Relaxed structures: Amm2 BaTiO3(100) on Pm-3m SrTiO3(110)

4 cells of BaTiO3(100) on 3 of SrTiO3(110), with [010] along [1-10]; the film is strained by +3.0% and −2.6% in the plane and +0.3% along its normal. The learned potential PET-MAD placed the film on the substrate, for up to three pairs of terminations. DFT then relaxed up to 6 Å on each side of the interface, with the rest of the substrate held and the rest of the film rigid, and the same atoms of each slab alone.

The interface (20 Ba, 123 O, 21 Sr and 41 Ti atoms), relaxed in r2SCAN+rVV10:
205
Lattice="0 5.5182 0 -11.7059 0 0 0 0 51.84" pbc="T T F"
O -9.752 4.438 6.723
O -5.85 4.438 6.723
O -1.948 4.438 6.723
O -11.704 2.602 7.629
O -7.802 2.602 7.629
O -3.9 2.602 7.629
Sr -11.704 0.075 7.805
Sr -7.802 0.075 7.805
Sr -3.901 0.075 7.805
Ti -9.754 3.034 7.752
Ti -5.852 3.034 7.752
Ti -1.95 3.034 7.752
O -9.754 1.203 9.042
O -5.852 1.203 9.042
O -1.95 1.203 9.042
O -9.755 3.964 9.302
O -5.854 3.964 9.302
O -1.952 3.964 9.302
Ti -9.753 0.065 10.529
Ti -5.851 0.065 10.529
Ti -1.949 0.065 10.529
O -7.804 5.502 10.537
O -3.902 5.502 10.537
O 0 5.502 10.537
Sr -11.705 2.793 10.575
Sr -7.803 2.793 10.575
Sr -3.901 2.793 10.575
O -9.755 1.38 11.922
O -5.853 1.38 11.922
O -1.951 1.38 11.922
O -9.755 4.139 11.922
O -5.853 4.139 11.922
O -1.951 4.139 11.922
Sr -7.804 0 13.302
Sr -3.902 0 13.302
Sr 0 0 13.302
Ti -9.755 2.759 13.302
O -7.804 2.759 13.302
Ti -5.853 2.759 13.302
O -3.902 2.759 13.302
Ti -1.951 2.759 13.302
O 0 2.759 13.302
O -9.755 1.38 14.681
O -5.853 1.38 14.681
O -1.951 1.38 14.681
O -9.755 4.139 14.681
O -5.853 4.139 14.681
O -1.951 4.139 14.681
Ti -9.755 0 16.061
O -7.804 0 16.061
Ti -5.853 0 16.061
O -3.902 0 16.061
Ti -1.951 0 16.061
O 0 0 16.061
Sr -7.804 2.759 16.061
Sr -3.902 2.759 16.061
Sr 0 2.759 16.061
O -9.755 1.38 17.44
O -5.853 1.38 17.44
O -1.951 1.38 17.44
O -9.755 4.139 17.44
O -5.853 4.139 17.44
O -1.951 4.139 17.44
Sr -7.804 0 18.82
Sr -3.902 0 18.82
Sr 0 0 18.82
Ti -9.755 2.759 18.82
O -7.804 2.759 18.82
Ti -5.853 2.759 18.82
O -3.902 2.759 18.82
Ti -1.951 2.759 18.82
O 0 2.759 18.82
O -1.95 4.174 20.123
O -1.943 1.384 20.211
O -9.771 4.133 20.175
O -5.838 4.149 20.157
O -9.777 1.398 20.275
O -5.816 1.415 20.298
O -7.793 0.003 21.408
Sr -7.803 2.732 21.437
Sr -3.893 2.789 21.517
Sr -0.013 2.783 21.492
Ti -9.735 0.034 21.632
Ti -5.93 0.04 21.65
O -3.951 5.467 21.642
Ti -2.018 5.515 21.579
O -11.637 5.477 21.666
O -6.078 3.885 22.818
O -1.918 4.015 22.759
O -1.987 1.252 22.945
O -9.457 3.913 22.865
O -9.585 1.147 23.187
O -6.063 1.146 23.231
O -11.636 2.616 24.055
O -3.976 2.653 24.113
Ti -1.868 2.806 24.245
Sr -0.163 0.081 24.297
Ti -9.767 2.873 24.287
Ti -5.761 2.893 24.27
Sr -3.734 0.123 24.497
Sr -7.867 5.479 24.807
O -7.979 2.512 25.151
O -1.995 4.147 25.394
O -10.13 4.323 25.39
O -5.657 4.361 25.38
O -1.813 1.568 25.744
O -4.254 0.766 26.876
O -6.943 0.567 27.133
O -9.792 0.867 27.058
Ti -2.066 2.833 27.082
Ti -5.211 4.887 27.234
Ti -7.872 2.162 27.277
Ti -10.493 4.717 27.275
O -3.68 3.673 27.359
O -0.485 3.833 27.374
O -6.566 3.303 27.523
O -9.256 3.514 27.649
O -2.013 2.151 28.861
Ba -4.915 2.147 29.176
Ba -2.078 5.068 29.241
O -7.99 2.002 29.349
Ba -10.858 2.151 29.266
O -10.86 5.019 29.309
O -5.119 4.983 29.278
Ba -7.869 4.895 29.358
O -3.592 0.789 31.219
O -0.741 0.856 31.233
Ti -7.781 2.135 31.235
O -9.482 3.558 31.244
O -3.585 3.567 31.181
O -0.747 3.556 31.211
Ti -10.703 4.935 31.227
Ti -4.906 4.942 31.223
O -9.458 0.769 31.321
O -6.491 0.787 31.317
Ti -1.987 2.21 31.335
O -6.508 3.51 31.251
Ba -10.815 2.178 33.236
O -7.977 2.171 33.237
Ba -4.962 2.178 33.236
O -2.124 2.171 33.237
O -10.903 4.93 33.237
Ba -7.888 4.937 33.236
O -5.05 4.93 33.237
Ba -2.035 4.937 33.236
O -9.483 0.775 35.227
O -6.545 0.804 35.228
O -3.63 0.775 35.227
O -0.692 0.804 35.228
Ti -7.789 2.183 35.227
Ti -1.936 2.183 35.227
O -6.556 3.534 35.227
O -0.703 3.534 35.227
O -9.472 3.563 35.228
O -3.618 3.563 35.228
Ti -10.715 4.942 35.227
Ti -4.862 4.942 35.227
Ba -10.815 2.178 37.219
O -7.977 2.171 37.219
Ba -4.962 2.178 37.219
O -2.124 2.171 37.219
O -10.903 4.93 37.219
Ba -7.888 4.937 37.219
O -5.05 4.93 37.219
Ba -2.035 4.937 37.219
O -9.483 0.775 39.21
O -6.545 0.804 39.21
O -3.63 0.775 39.21
O -0.692 0.804 39.21
Ti -7.789 2.183 39.21
Ti -1.936 2.183 39.21
O -6.556 3.534 39.21
O -0.703 3.534 39.21
O -9.472 3.563 39.21
O -3.618 3.563 39.21
Ti -10.715 4.942 39.21
Ti -4.862 4.942 39.21
Ba -10.811 2.176 41.177
O -7.981 2.172 41.181
Ba -4.958 2.176 41.177
O -2.128 2.172 41.181
O -10.907 4.931 41.181
Ba -7.884 4.935 41.177
O -5.054 4.931 41.181
Ba -2.031 4.935 41.177
O -9.444 0.779 43.209
O -6.518 0.809 43.209
O -3.591 0.779 43.209
O -0.665 0.809 43.209
Ti -7.825 2.173 43.221
Ti -1.972 2.173 43.221
O -6.517 3.538 43.209
O -0.664 3.538 43.209
O -9.445 3.568 43.209
O -3.592 3.568 43.209
Ti -10.752 4.932 43.221
Ti -4.899 4.932 43.221
Ba -10.788 2.175 45.074
O -7.991 2.174 45.114
Ba -4.935 2.175 45.074
O -2.138 2.174 45.114
O -10.918 4.933 45.114
Ba -7.861 4.934 45.074
O -5.065 4.933 45.114
Ba -2.008 4.934 45.074

The strained slab of Amm2 BaTiO3(100) alone (20 Ba, 60 O and 20 Ti atoms), relaxed in r2SCAN+rVV10:
100
Lattice="0 5.5182 0 -11.7059 0 0 0 0 32" pbc="T T F"
O -9.538 0.769 7.087
O -6.611 0.818 7.087
O -3.686 0.767 7.087
O -0.76 0.821 7.086
O -6.613 3.525 7.087
O -0.759 3.529 7.087
O -9.54 3.58 7.087
O -3.685 3.578 7.086
Ti -7.798 2.171 7.201
Ti -1.945 2.175 7.201
Ti -10.725 4.933 7.202
Ti -4.871 4.933 7.201
Ba -10.828 2.174 8.993
Ba -4.975 2.174 8.993
Ba -7.901 4.931 8.993
Ba -2.048 4.934 8.993
O -7.988 2.172 9.075
O -2.135 2.174 9.075
O -10.915 4.934 9.075
O -5.061 4.932 9.075
O -9.478 0.774 11.066
O -6.551 0.814 11.065
O -3.626 0.774 11.066
O -0.698 0.814 11.065
Ti -7.791 2.173 11.081
Ti -1.938 2.175 11.081
O -6.552 3.533 11.066
O -0.699 3.534 11.066
O -9.478 3.573 11.065
O -3.625 3.573 11.065
Ti -10.717 4.933 11.081
Ti -4.864 4.933 11.081
Ba -10.819 2.177 13.045
O -7.98 2.17 13.046
Ba -4.965 2.177 13.045
O -2.128 2.17 13.046
O -10.907 4.929 13.046
Ba -7.892 4.936 13.045
O -5.054 4.929 13.046
Ba -2.039 4.936 13.045
O -9.486 0.774 15.036
O -6.549 0.803 15.037
O -3.633 0.774 15.036
O -0.696 0.803 15.037
Ti -7.792 2.182 15.036
Ti -1.939 2.182 15.036
O -6.56 3.533 15.036
O -0.707 3.533 15.036
O -9.475 3.562 15.037
O -3.622 3.562 15.037
Ti -10.719 4.941 15.036
Ti -4.866 4.941 15.036
Ba -10.819 2.177 17.027
O -7.98 2.17 17.028
Ba -4.965 2.177 17.027
O -2.128 2.17 17.028
O -10.907 4.929 17.028
Ba -7.892 4.936 17.027
O -5.054 4.929 17.028
Ba -2.039 4.936 17.027
O -9.486 0.774 19.018
O -6.549 0.803 19.019
O -3.633 0.774 19.018
O -0.696 0.803 19.019
Ti -7.792 2.182 19.018
Ti -1.939 2.182 19.018
O -6.56 3.533 19.018
O -0.707 3.533 19.018
O -9.475 3.562 19.019
O -3.622 3.562 19.019
Ti -10.719 4.941 19.018
Ti -4.866 4.941 19.018
Ba -10.814 2.175 20.986
O -7.984 2.171 20.99
Ba -4.961 2.175 20.986
O -2.132 2.171 20.99
O -10.911 4.93 20.99
Ba -7.888 4.934 20.986
O -5.058 4.93 20.99
Ba -2.035 4.934 20.986
O -9.447 0.778 23.017
O -6.522 0.808 23.017
O -3.594 0.778 23.017
O -0.669 0.808 23.017
Ti -7.829 2.172 23.03
Ti -1.976 2.172 23.03
O -6.521 3.537 23.017
O -0.668 3.537 23.017
O -9.448 3.567 23.017
O -3.595 3.567 23.017
Ti -10.755 4.931 23.03
Ti -4.902 4.931 23.03
Ba -10.791 2.174 24.883
O -7.995 2.173 24.922
Ba -4.938 2.174 24.883
O -2.142 2.173 24.922
O -10.921 4.932 24.922
Ba -7.865 4.933 24.883
O -5.068 4.932 24.922
Ba -2.012 4.933 24.883

The interface (20 Ba, 123 O, 21 Sr and 41 Ti atoms), relaxed in r2SCAN+rVV10:
205
Lattice="0 5.5182 0 -11.7059 0 0 0 0 53.76" pbc="T T F"
O -9.752 4.438 7.382
O -5.85 4.438 7.382
O -1.948 4.438 7.382
O -11.704 2.602 8.288
O -7.802 2.602 8.288
O -3.9 2.602 8.288
Ti -9.754 3.034 8.411
Ti -5.852 3.034 8.411
Ti -1.95 3.034 8.411
Sr -11.704 0.075 8.464
Sr -7.802 0.075 8.464
Sr -3.901 0.075 8.464
O -9.754 1.203 9.701
O -5.852 1.203 9.701
O -1.95 1.203 9.701
O -9.755 3.964 9.961
O -5.854 3.964 9.961
O -1.952 3.964 9.961
Ti -9.753 0.065 11.188
Ti -5.851 0.065 11.188
Ti -1.949 0.065 11.188
Sr -11.705 2.793 11.234
Sr -7.803 2.793 11.234
Sr -3.901 2.793 11.234
O -7.804 5.502 11.196
O -3.902 5.502 11.196
O 0 5.502 11.196
O -9.755 1.38 12.581
O -5.853 1.38 12.581
O -1.951 1.38 12.581
O -9.755 4.139 12.581
O -5.853 4.139 12.581
O -1.951 4.139 12.581
Sr -7.804 0 13.96
Sr -3.902 0 13.96
Sr 0 0 13.96
Ti -9.755 2.759 13.96
O -7.804 2.759 13.96
Ti -5.853 2.759 13.96
O -3.902 2.759 13.96
Ti -1.951 2.759 13.96
O 0 2.759 13.96
O -9.755 1.38 15.34
O -5.853 1.38 15.34
O -1.951 1.38 15.34
O -9.755 4.139 15.34
O -5.853 4.139 15.34
O -1.951 4.139 15.34
Ti -9.755 0 16.719
O -7.804 0 16.719
Ti -5.853 0 16.719
O -3.902 0 16.719
Ti -1.951 0 16.719
O 0 0 16.719
Sr -7.804 2.759 16.719
Sr -3.902 2.759 16.719
Sr 0 2.759 16.719
O -9.755 1.38 18.099
O -5.853 1.38 18.099
O -1.951 1.38 18.099
O -9.755 4.139 18.099
O -5.853 4.139 18.099
O -1.951 4.139 18.099
Sr -7.804 0 19.478
Sr -3.902 0 19.478
Sr 0 0 19.478
Ti -9.755 2.759 19.478
O -7.804 2.759 19.478
Ti -5.853 2.759 19.478
O -3.902 2.759 19.478
Ti -1.951 2.759 19.478
O 0 2.759 19.478
O -9.741 4.114 20.814
O -5.838 4.179 20.791
O -1.988 4.173 20.793
O -9.753 1.376 20.934
O -5.869 1.418 20.926
O -1.948 1.424 20.96
Sr -3.908 2.767 22.129
O -0.001 5.427 22.144
Ti -5.894 0.032 22.215
Sr -11.664 2.748 22.198
Sr -7.862 2.755 22.176
O -7.816 5.453 22.243
Ti -9.787 0.037 22.328
Ti -1.889 0.028 22.259
O -3.905 5.515 22.27
O -5.872 3.896 23.409
O -1.967 3.861 23.409
O -9.746 3.874 23.472
O -5.936 1.115 23.778
O -9.801 1.151 23.793
O -1.824 1.061 23.86
Sr -3.928 5.467 24.777
O -3.917 2.442 24.897
Ti -5.84 2.89 24.893
Ti -2.003 2.885 24.907
Sr -7.753 0.017 25.064
Ti -9.784 3.005 25.061
O -7.823 2.569 25.202
O -0.015 2.634 25.31
Sr -0.201 0.052 25.72
O -5.719 4.226 26.033
O -9.74 4.488 26.026
O -2.205 4.202 26.072
O -0.719 0.163 28.222
O -6.813 0.152 28.447
Ba -6.675 2.871 28.427
Ba -0.765 2.864 28.433
Ba -3.71 5.471 28.41
O -9.667 2.71 28.486
O -3.86 2.696 28.456
Ba -9.561 0.015 28.559
Ti -6.583 0.081 30.327
O -2.332 1.407 30.308
Ti -3.67 2.764 30.283
O -11.165 4.219 30.329
O -5.282 4.215 30.307
O -2.351 4.173 30.255
Ti -0.735 0.084 30.352
O -11.154 1.417 30.398
O -8.205 1.441 30.439
O -5.278 1.418 30.381
Ti -9.5 2.781 30.354
O -8.207 4.16 30.368
O -0.895 0.044 32.328
Ba -9.566 0.039 32.387
O -6.731 0.042 32.378
Ba -3.733 0.034 32.353
O -9.696 2.817 32.389
Ba -6.635 2.813 32.368
O -3.791 2.807 32.366
Ba -0.815 2.815 32.361
Ti -6.552 0.038 34.338
Ti -0.699 0.038 34.338
O -11.162 1.417 34.339
O -8.246 1.446 34.339
O -5.309 1.417 34.339
O -2.393 1.446 34.339
Ti -9.479 2.797 34.338
Ti -3.626 2.797 34.338
O -11.173 4.205 34.339
O -8.235 4.176 34.339
O -5.32 4.205 34.339
O -2.382 4.176 34.339
Ba -9.578 0.043 36.33
O -6.74 0.05 36.33
Ba -3.725 0.043 36.33
O -0.887 0.05 36.33
O -9.667 2.809 36.33
Ba -6.652 2.802 36.33
O -3.814 2.809 36.33
Ba -0.799 2.802 36.33
Ti -6.552 0.038 38.321
Ti -0.699 0.038 38.321
O -11.162 1.417 38.321
O -8.246 1.446 38.321
O -5.309 1.417 38.321
O -2.393 1.446 38.321
Ti -9.479 2.797 38.321
Ti -3.626 2.797 38.321
O -11.173 4.205 38.321
O -8.235 4.176 38.321
O -5.32 4.205 38.321
O -2.382 4.176 38.321
Ba -9.578 0.043 40.312
O -6.74 0.05 40.312
Ba -3.725 0.043 40.312
O -0.887 0.05 40.312
O -9.667 2.809 40.312
Ba -6.652 2.802 40.312
O -3.814 2.809 40.312
Ba -0.799 2.802 40.312
Ti -6.549 0.046 42.277
Ti -0.696 0.046 42.277
O -11.166 1.406 42.293
O -8.24 1.446 42.292
O -5.313 1.406 42.293
O -2.387 1.446 42.292
Ti -9.476 2.806 42.277
Ti -3.623 2.806 42.277
O -11.166 4.205 42.292
O -8.24 4.165 42.293
O -5.313 4.205 42.292
O -2.387 4.165 42.293
O -6.745 0.047 44.278
O -0.892 0.047 44.278
O -9.672 2.806 44.278
O -3.819 2.806 44.278
Ba -9.581 0.046 44.361
Ba -3.728 0.046 44.361
Ba -6.655 2.805 44.361
Ba -0.802 2.805 44.361
Ti -6.553 0.046 46.159
Ti -0.7 0.046 46.159
Ti -9.479 2.806 46.159
Ti -3.626 2.806 46.159
O -11.224 1.4 46.281
O -5.371 1.4 46.281
O -8.296 1.452 46.28
O -2.443 1.452 46.28
O -11.222 4.211 46.28
O -8.297 4.159 46.281
O -5.369 4.211 46.28
O -2.445 4.159 46.281

The strained slab of Amm2 BaTiO3(100) alone (20 Ba, 60 O and 20 Ti atoms), relaxed in r2SCAN+rVV10:
100
Lattice="0 5.5182 0 -11.7059 0 0 0 0 32" pbc="T T F"
Ba -9.598 0.034 7.116
O -6.788 0.034 7.073
Ba -3.746 0.034 7.116
O -0.936 0.034 7.073
O -9.715 2.793 7.073
Ba -6.672 2.793 7.116
O -3.862 2.793 7.073
Ba -0.818 2.793 7.115
Ti -6.627 0.033 8.968
Ti -0.774 0.033 8.967
O -11.173 1.399 8.982
O -8.247 1.427 8.983
O -5.319 1.399 8.983
O -2.394 1.427 8.983
Ti -9.554 2.793 8.968
Ti -3.701 2.792 8.968
O -11.173 4.186 8.983
O -8.246 4.158 8.982
O -5.32 4.186 8.983
O -2.393 4.158 8.982
Ba -9.614 0.032 11.015
O -6.78 0.036 11.002
Ba -3.761 0.032 11.015
O -0.927 0.036 11.002
O -9.707 2.795 11.002
Ba -6.687 2.791 11.015
O -3.853 2.795 11.002
Ba -0.835 2.791 11.015
Ti -6.59 0.025 12.98
Ti -0.737 0.025 12.98
O -11.2 1.404 12.981
O -8.284 1.433 12.98
O -5.347 1.404 12.981
O -2.431 1.433 12.98
Ti -9.517 2.784 12.98
Ti -3.664 2.784 12.98
O -11.211 4.192 12.98
O -8.273 4.163 12.981
O -5.358 4.192 12.98
O -2.42 4.163 12.981
Ba -9.617 0.03 14.972
O -6.779 0.037 14.972
Ba -3.764 0.03 14.972
O -0.926 0.037 14.972
O -9.705 2.796 14.972
Ba -6.69 2.789 14.972
O -3.852 2.796 14.972
Ba -0.837 2.789 14.972
Ti -6.59 0.025 16.963
Ti -0.737 0.025 16.963
O -11.2 1.404 16.963
O -8.284 1.433 16.963
O -5.347 1.404 16.963
O -2.431 1.433 16.963
Ti -9.517 2.784 16.963
Ti -3.664 2.784 16.963
O -11.211 4.192 16.963
O -8.273 4.163 16.963
O -5.358 4.192 16.963
O -2.42 4.163 16.963
Ba -9.617 0.03 18.954
O -6.779 0.037 18.954
Ba -3.764 0.03 18.954
O -0.926 0.037 18.954
O -9.705 2.796 18.954
Ba -6.69 2.789 18.954
O -3.852 2.796 18.954
Ba -0.837 2.789 18.954
Ti -6.587 0.034 20.919
Ti -0.735 0.034 20.919
O -11.204 1.393 20.935
O -8.278 1.433 20.934
O -5.351 1.393 20.935
O -2.425 1.433 20.934
Ti -9.514 2.793 20.919
Ti -3.661 2.793 20.919
O -11.204 4.192 20.934
O -8.278 4.152 20.935
O -5.351 4.192 20.934
O -2.425 4.152 20.935
O -6.783 0.034 22.921
O -0.93 0.034 22.921
O -9.71 2.793 22.921
O -3.857 2.793 22.921
Ba -9.619 0.033 23.003
Ba -3.766 0.033 23.003
Ba -6.693 2.792 23.003
Ba -0.84 2.792 23.003
Ti -6.591 0.034 24.801
Ti -0.738 0.034 24.801
Ti -9.517 2.793 24.801
Ti -3.664 2.793 24.801
O -11.262 1.387 24.924
O -8.334 1.439 24.922
O -5.409 1.387 24.924
O -2.481 1.439 24.922
O -8.335 4.146 24.924
O -2.483 4.146 24.924
O -11.26 4.198 24.922
O -5.407 4.198 24.922
